Relaxed crystal structures

Ge3AsP2 (C2/m), relaxed in rev-vdW-DF2:
{"group": "C2/m", "cell": {"a": 15.45, "b": 3.723, "c": 9.381, "beta": 101.29}, "sites": [["Ge", "4i", 0.07, 0, 0.0916], ["Ge", "4i", 0.2546, 0, 0.7159], ["Ge", "4i", 0.3708, 0, 0.5675], ["As", "4i", 0.0296, 0, 0.3385], ["P", "4i", 0.3434, 0, 0.3101], ["P", "4i", 0.3413, 0, 0.9534]]}

GeAs2Se4 (R-3m), relaxed in rev-vdW-DF2:
{"group": "R-3m", "cell": {"a": 3.854, "c": 37.302}, "sites": [["Ge", "3a", 0, 0, 0], ["As", "6c", 0, 0, 0.4255], ["Se", "6c", 0, 0, 0.1306], ["Se", "6c", 0, 0, 0.2886]]}

Ge2As2Te5 (P-3m1), relaxed in rev-vdW-DF2:
{"group": "P-3m1", "cell": {"a": 4.154, "c": 16.589}, "sites": [["Ge", "2d", "1/3", "2/3", 0.1072], ["As", "2c", 0, 0, 0.3231], ["Te", "1a", 0, 0, 0], ["Te", "2d", "1/3", "2/3", 0.4169], ["Te", "2d", "1/3", "2/3", 0.7885]]}

GeAs2Se4 (Cm), relaxed in rev-vdW-DF2:
{"group": "Cm", "cell": {"a": 6.705, "b": 3.853, "c": 12.654, "beta": 100.1}, "sites": [["Ge", "2a", 0.018, 0, 0], ["As", "2a", 0.4468, 0, 0.276], ["As", "2a", 0.5933, 0, 0.7239], ["Se", "2a", 0.7141, 0, 0.1339], ["Se", "2a", 0.2907, 0, 0.8659], ["Se", "2a", 0.1362, 0, 0.3912], ["Se", "2a", 0.8739, 0, 0.6088]]}
